Relaxed crystal structures

Li2CeBeO4 (I-42m), relaxed in r2SCAN:
{"group": "I-42m", "cell": {"a": 4.951, "c": 6.215}, "sites": [["Li", "4d", 0, 0.5, 0.25], ["Ce", "2a", 0, 0, 0], ["Be", "2b", 0, 0, 0.5], ["O", "8i", 0.2025, 0.2025, 0.3605]]}

Li2LuBO4 (I-42m), relaxed in r2SCAN:
{"group": "I-42m", "cell": {"a": 4.853, "c": 5.788}, "sites": [["Li", "4d", 0, 0.5, 0.25], ["Lu", "2a", 0, 0, 0], ["B", "2b", 0, 0, 0.5], ["O", "8i", 0.1803, 0.1803, 0.356]]}

Li2BeSiO4 (I-42m), relaxed in r2SCAN:
{"group": "I-42m", "cell": {"a": 3.945, "c": 8.842}, "sites": [["Li", "4d", 0, 0.5, 0.25], ["Be", "2a", 0, 0, 0], ["Si", "2b", 0, 0, 0.5], ["O", "8i", 0.246, 0.246, 0.3974]]}

Li2BeGeO4 (I-42m), relaxed in r2SCAN:
{"group": "I-42m", "cell": {"a": 4.04, "c": 8.961}, "sites": [["Li", "4d", 0, 0.5, 0.25], ["Be", "2a", 0, 0, 0], ["Ge", "2b", 0, 0, 0.5], ["O", "8i", 0.2603, 0.2603, 0.3927]]}

Li2BeGeO4 (Pmn21), relaxed in r2SCAN:
{"group": "Pmn2_1", "cell": {"a": 5.743, "b": 5.385, "c": 4.776}, "sites": [["Ge", "2a", 0, 0.8512, 0], ["Be", "2a", 0.5, 0.8384, 0.0011], ["Li", "4b", 0.2498, 0.3383, 0.9918], ["O", "2a", 0, 0.878, 0.368], ["O", "2a", 0.5, 0.8551, 0.3428], ["O", "4b", 0.2434, 0.3102, 0.4021]]}

Li2CuSiO4 (I-42m), relaxed in r2SCAN:
{"group": "I-42m", "cell": {"a": 4.367, "c": 8.358}, "sites": [["Li", "4d", 0, 0.5, 0.25], ["Cu", "2a", 0, 0, 0], ["Si", "2b", 0, 0, 0.5], ["O", "8i", 0.2183, 0.2183, 0.3894]]}

Li2AlBO4 (Pmn21), relaxed in r2SCAN:
{"group": "Pmn2_1", "cell": {"a": 5.532, "b": 5.293, "c": 4.639}, "sites": [["B", "2a", 0, 0.8343, 0], ["Al", "2a", 0.5, 0.8614, -0.0064], ["Li", "4b", 0.248, 0.3393, 0.986], ["O", "2a", 0, 0.8469, 0.316], ["O", "2a", 0.5, 0.9062, 0.3732], ["O", "4b", 0.2736, 0.3029, 0.4053]]}
